Relaxed surfaces of CoMn3 (P42/mnm)

Miller indices refer to the conventional cell with roughly a = 8.3 Å, c = 3.0 Å. A slab's termination, or an adsorbate's site, needn't be the most stable one. Unless it was free, the lattice is the bulk crystal's, which may come from another functional.

A (100) slab (8 Co and 24 Mn atoms), relaxed in r2SCAN:
32
Lattice="3.0414 0 0 0 8.2698 0 0 0 28.8196" pbc="T T F"
Mn 0 1.135 7.125
Mn 1.521 7.225 7.119
Co 1.521 3.141 7.239
Mn 0 5.127 7.321
Mn 1.521 1.056 9.249
Mn 0 3.162 9.211
Co 1.521 5.186 9.303
Mn 0 7.222 9.259
Co 0 1.034 11.284
Mn 1.521 3.059 11.286
Mn 0 5.19 11.315
Mn 1.521 7.28 11.371
Mn 1.521 0.944 13.299
Mn 0 3.049 13.402
Mn 1.521 5.171 13.424
Co 0 7.196 13.396
Mn 0 1.035 15.396
Co 1.521 3.06 15.424
Mn 1.521 7.183 15.418
Mn 0 5.078 15.521
Mn 0 3.143 17.449
Mn 1.521 1.053 17.504
Co 1.521 5.167 17.535
Mn 0 7.191 17.534
Co 0 1.048 19.515
Mn 1.521 3.083 19.56
Mn 0 5.187 19.571
Mn 1.521 7.293 19.608
Mn 1.521 0.988 21.498
Co 0 7.273 21.579
Mn 0 3.087 21.702
Mn 1.521 5.267 21.695

A (100) slab (8 Co and 24 Mn atoms, net moment 0.5 μB), relaxed in r2SCAN:
32
Lattice="3.0414 0 0 0 8.2698 0 0 0 28.8878" pbc="T T F"
Mn 0 3.3 7.016
Mn 0 7.136 7.197
Mn 1.521 1.06 7.274
Co 1.521 5.213 7.458
Mn 1.521 3.053 9.197
Co 0 1.045 9.276
Mn 0 5.195 9.338
Mn 1.521 7.299 9.353
Mn 1.521 0.963 11.287
Mn 0 3.066 11.358
Mn 1.521 5.191 11.409
Co 0 7.214 11.384
Mn 0 1.054 13.373
Co 1.521 3.078 13.389
Mn 1.521 7.203 13.4
Mn 0 5.101 13.484
Mn 0 3.169 15.404
Mn 1.521 1.067 15.488
Co 1.521 5.192 15.499
Mn 0 7.216 15.515
Co 0 1.056 17.503
Mn 1.521 3.078 17.479
Mn 0 5.203 17.53
Mn 1.521 7.307 17.601
Mn 1.521 0.971 19.535
Mn 0 3.075 19.55
Co 0 7.225 19.612
Mn 1.521 5.217 19.691
Co 1.521 3.057 21.43
Mn 1.521 7.21 21.614
Mn 0 1.133 21.691
Mn 0 4.97 21.871

A (110) slab (8 Co and 24 Mn atoms, net moment 0.7 μB), relaxed in r2SCAN with the first 16 atoms held:
32
Lattice="3.0414 0 0 0 11.6953 0 0 0 24.5516" pbc="T T F"
Co 1.521 1.491 10.073
Mn 1.521 4.482 10.073
Mn 1.521 7.214 10.073
Co 1.521 10.204 10.073
Mn 0 0 11.439
Mn 0 2.933 11.496
Mn 0 8.762 11.496
Co 0 5.848 11.564
Mn 1.521 1.423 12.988
Mn 1.521 4.424 13.006
Mn 1.521 7.271 13.006
Mn 1.521 10.272 12.988
Co 0 0 14.43
Mn 0 2.915 14.497
Mn 0 8.781 14.497
Mn 0 5.848 14.555
Mn 1.521 4.454 7.13
Mn 1.521 7.242 7.13
Mn 1.521 1.456 7.16
Mn 1.521 10.239 7.16
Mn 0 2.944 8.631
Co 0 5.848 8.578
Mn 0 8.751 8.631
Mn 0 0 8.701
Mn 1.521 1.358 15.931
Co 1.521 4.347 15.932
Co 1.521 7.348 15.932
Mn 1.521 10.338 15.931
Co 0 0 17.24
Mn 0 5.848 17.316
Mn 0 2.951 17.376
Mn 0 8.744 17.376

A (210) slab (12 Co and 36 Mn atoms, net moment 0.3 μB), relaxed in r2SCAN with the first 20 atoms held:
48
Lattice="3.0414 0 0 0 18.4919 0 0 0 25.3412" pbc="T T F"
Mn 0 0.483 10.801
Mn 1.521 4.994 10.804
Mn 1.521 14.371 10.838
Mn 0 9.678 10.926
Mn 1.521 17.071 11.739
Co 0 3.227 11.787
Co 1.521 7.831 11.75
Mn 0 12.478 11.799
Mn 0 6.013 12.645
Mn 1.521 1.421 12.705
Co 1.521 10.66 12.693
Co 0 15.265 12.656
Mn 0 8.814 13.518
Mn 1.521 4.121 13.605
Mn 1.521 13.498 13.639
Mn 0 18.009 13.642
Mn 1.521 6.974 14.537
Mn 0 11.578 14.499
Mn 1.521 16.089 14.503
Mn 0 2.281 14.624
Mn 1.521 3.396 7.148
Mn 0 17.232 7.257
Mn 1.521 6.029 8.027
Mn 0 1.39 8.052
Co 1.521 15.343 8.078
Co 0 10.73 8.268
Co 0 4.211 8.936
Mn 0 13.434 8.87
Mn 1.521 8.888 8.953
Co 1.521 18.095 9.01
Mn 0 16.214 9.828
Mn 1.521 2.398 9.924
Mn 0 6.941 9.938
Mn 1.521 11.541 9.925
Co 1.521 0.415 15.429
Mn 0 5.051 15.514
Mn 1.521 9.664 15.471
Co 0 14.336 15.483
Co 1.521 3.207 16.395
Co 0 7.806 16.376
Mn 1.521 12.557 16.394
Mn 0 17.142 16.382
Mn 0 1.318 17.216
Mn 1.521 6.001 17.349
Mn 1.521 15.146 17.294
Mn 0 10.591 17.385
Mn 0 3.946 18.199
Mn 1.521 8.591 18.179

A (221) slab (24 Co and 72 Mn atoms, net moment 0.9 μB), relaxed in r2SCAN:
96
Lattice="10.266 0 0 3.6042 9.6125 0 0 0 24.9573" pbc="T T F"
Mn 7.599 5.267 6.983
Mn 9.309 2.941 7.101
Mn 6.022 7.684 7.101
Mn 8.548 0.478 7.243
Mn 3.32 0.559 7.174
Mn 1.689 2.912 7.174
Mn 10.269 5.447 7.217
Mn 8.706 7.703 7.217
Mn 3.448 7.836 7.243
Co 0.772 0.535 7.308
Mn 5.959 0.585 7.259
Mn 4.335 3.004 7.321
Mn 2.64 5.374 7.259
Co 11.175 7.745 7.329
Co 6.839 2.938 7.37
Co 5.152 5.372 7.37
Co 5.073 1.699 9.348
Mn 7.609 1.712 9.306
Mn 10.218 1.711 9.306
Mn 5.912 4.097 9.299
Co 3.372 4.154 9.348
Mn 8.505 4.193 9.274
Mn 11.118 4.155 9.337
Mn 4.274 6.523 9.306
Mn 6.912 6.492 9.274
Co 9.434 6.538 9.342
Mn 11.959 6.616 9.341
Mn 10.393 8.876 9.341
Mn 5.19 8.967 9.306
Mn 7.793 8.952 9.337
Mn 2.555 1.771 9.374
Co 12.919 8.953 9.368
Co 3.281 0.455 11.427
Mn 5.816 0.458 11.403
Mn 8.428 0.46 11.439
Mn 4.107 2.846 11.371
Co 1.578 2.912 11.427
Mn 6.706 2.916 11.425
Mn 9.314 2.912 11.442
Mn 2.471 5.285 11.403
Mn 5.085 5.255 11.425
Co 7.619 5.28 11.401
Mn 10.148 5.366 11.437
Mn 8.587 7.618 11.437
Mn 3.39 7.73 11.439
Mn 5.997 7.698 11.442
Mn 0.754 0.522 11.485
Co 11.118 7.705 11.453
Mn 2.304 1.597 13.473
Mn 4.896 1.659 13.519
Co 10.043 1.664 13.53
Mn 3.272 4.002 13.519
Co 5.81 4.026 13.504
Mn 10.931 4.033 13.515
Mn 8.341 4.113 13.521
Mn 6.78 6.366 13.521
Mn 11.843 6.477 13.533
Co 5.084 8.819 13.53
Mn 7.614 8.819 13.515
Mn 10.222 8.816 13.533
Mn 7.508 1.661 13.554
Mn 4.191 6.447 13.554
Co 9.309 6.451 13.557
Mn 12.821 8.885 13.586
Mn 0.503 0.348 15.583
Co 8.251 0.42 15.609
Co 4.009 2.778 15.589
Mn 9.134 2.78 15.621
Mn 6.535 2.856 15.616
Mn 4.968 5.116 15.616
Co 7.494 5.194 15.615
Co 3.29 7.578 15.609
Mn 5.81 7.577 15.621
Mn 3.105 0.408 15.652
Mn 5.715 0.407 15.652
Mn 1.472 2.765 15.652
Mn 2.387 5.208 15.652
Mn 10.016 5.24 15.683
Mn 8.423 7.539 15.683
Mn 11.016 7.634 15.658
Co 2.286 1.584 17.649
Co 5.752 3.987 17.629
Co 11.776 6.359 17.588
Mn 12.593 8.727 17.637
Co 10.089 8.794 17.588
Mn 7.365 1.534 17.699
Mn 4.776 1.641 17.715
Mn 3.214 3.896 17.715
Mn 8.222 4.028 17.741
Mn 6.659 6.285 17.741
Mn 4.022 6.357 17.699
Mn 10.004 1.56 17.784
Mn 4.973 8.819 17.784
Mn 10.906 4.048 17.857
Mn 7.619 8.791 17.857
Mn 9.328 6.465 17.974

A (001) slab (16 Co and 48 Mn atoms), relaxed in r2SCAN:
64
Lattice="8.2698 0 0 0 8.2698 0 0 0 24.9249" pbc="T T F"
Mn 3.147 3.147 7.147
Mn 5.123 5.123 7.147
Mn 5.226 1.029 7.158
Mn 7.241 3.044 7.158
Mn 1.029 5.226 7.158
Mn 3.044 7.241 7.158
Co 1.049 1.049 7.347
Co 7.221 7.221 7.347
Co 5.194 3.075 8.644
Co 3.075 5.194 8.644
Mn 7.31 0.96 8.685
Mn 3.069 1.073 8.672
Mn 1.073 3.069 8.672
Mn 7.197 5.2 8.672
Mn 5.2 7.197 8.672
Mn 0.96 7.31 8.685
Co 1.053 1.053 10.213
Mn 5.203 1.051 10.194
Mn 7.219 3.066 10.194
Mn 3.17 3.17 10.184
Mn 5.1 5.1 10.184
Mn 1.051 5.203 10.194
Mn 3.066 7.219 10.194
Co 7.216 7.216 10.213
Mn 7.303 0.966 11.709
Mn 3.082 1.069 11.701
Mn 1.069 3.082 11.701
Co 5.19 3.08 11.701
Co 3.08 5.19 11.701
Mn 7.201 5.188 11.701
Mn 5.188 7.201 11.701
Mn 0.966 7.303 11.709
Co 1.055 1.055 13.224
Mn 5.204 1.053 13.224
Mn 7.217 3.066 13.224
Mn 3.168 3.168 13.217
Mn 5.101 5.101 13.217
Mn 1.053 5.204 13.224
Mn 3.066 7.217 13.224
Co 7.214 7.214 13.224
Mn 7.305 0.965 14.74
Mn 3.084 1.068 14.732
Mn 1.068 3.084 14.732
Co 5.188 3.081 14.712
Co 3.081 5.188 14.712
Mn 7.202 5.186 14.732
Mn 5.186 7.202 14.732
Mn 0.965 7.305 14.74
Mn 3.175 3.175 16.239
Mn 5.095 5.095 16.239
Co 1.059 1.059 16.28
Mn 5.208 1.065 16.253
Mn 7.204 3.061 16.253
Mn 1.065 5.208 16.253
Mn 3.061 7.204 16.253
Co 7.211 7.211 16.28
Co 5.184 3.086 17.578
Co 3.086 5.184 17.578
Mn 7.282 0.988 17.778
Mn 3.106 1.091 17.766
Mn 1.091 3.106 17.766
Mn 7.179 5.164 17.766
Mn 5.164 7.179 17.766
Mn 0.988 7.282 17.778

A (310) slab (16 Co and 48 Mn atoms, net moment 0.3 μB), relaxed in r2SCAN:
64
Lattice="3.0414 0 0 0 26.1515 0 0 0 24.7926" pbc="T T F"
Mn 0 24.33 7.325
Co 0 11.312 7.399
Mn 1.521 2.72 7.838
Mn 1.521 15.77 7.838
Mn 1.521 9.397 7.903
Co 1.521 22.355 7.855
Mn 0 7.283 8.342
Mn 0 20.39 8.381
Mn 0 0.655 8.496
Mn 0 13.747 8.53
Mn 1.521 5.165 9.053
Mn 1.521 11.766 9.185
Mn 1.521 18.326 9.182
Co 1.521 24.912 9.191
Co 0 3.268 9.739
Mn 0 22.945 9.72
Co 0 9.847 9.844
Mn 0 16.31 9.892
Mn 1.521 7.897 10.382
Mn 1.521 20.952 10.444
Mn 1.521 1.372 10.476
Co 1.521 14.383 10.465
Mn 0 5.864 11.047
Mn 0 12.456 11.091
Mn 0 25.531 11.101
Mn 0 18.946 11.17
Mn 1.521 3.834 11.683
Mn 1.521 10.426 11.743
Mn 1.521 23.502 11.713
Co 1.521 17.036 11.808
Co 0 1.952 12.417
Mn 0 8.45 12.429
Mn 0 15.087 12.364
Co 0 21.584 12.375
Co 1.521 6.501 12.985
Mn 1.521 13.11 13.049
Mn 1.521 0.035 13.08
Mn 1.521 19.702 13.11
Mn 0 4.59 13.622
Mn 0 11.08 13.702
Mn 0 17.672 13.745
Mn 0 24.157 13.692
Mn 1.521 2.585 14.349
Co 1.521 9.153 14.328
Mn 1.521 22.164 14.316
Mn 1.521 15.64 14.411
Mn 0 7.227 14.901
Co 0 13.69 14.949
Mn 0 0.591 15.073
Co 0 20.268 15.054
Mn 1.521 5.21 15.611
Mn 1.521 11.77 15.608
Co 1.521 24.776 15.601
Mn 1.521 18.372 15.74
Mn 0 9.789 16.262
Mn 0 22.881 16.297
Mn 0 3.147 16.411
Mn 0 16.254 16.451
Co 1.521 1.181 16.938
Mn 1.521 14.14 16.889
Mn 1.521 7.767 16.954
Mn 1.521 20.816 16.954
Co 0 12.224 17.394
Mn 0 25.358 17.468
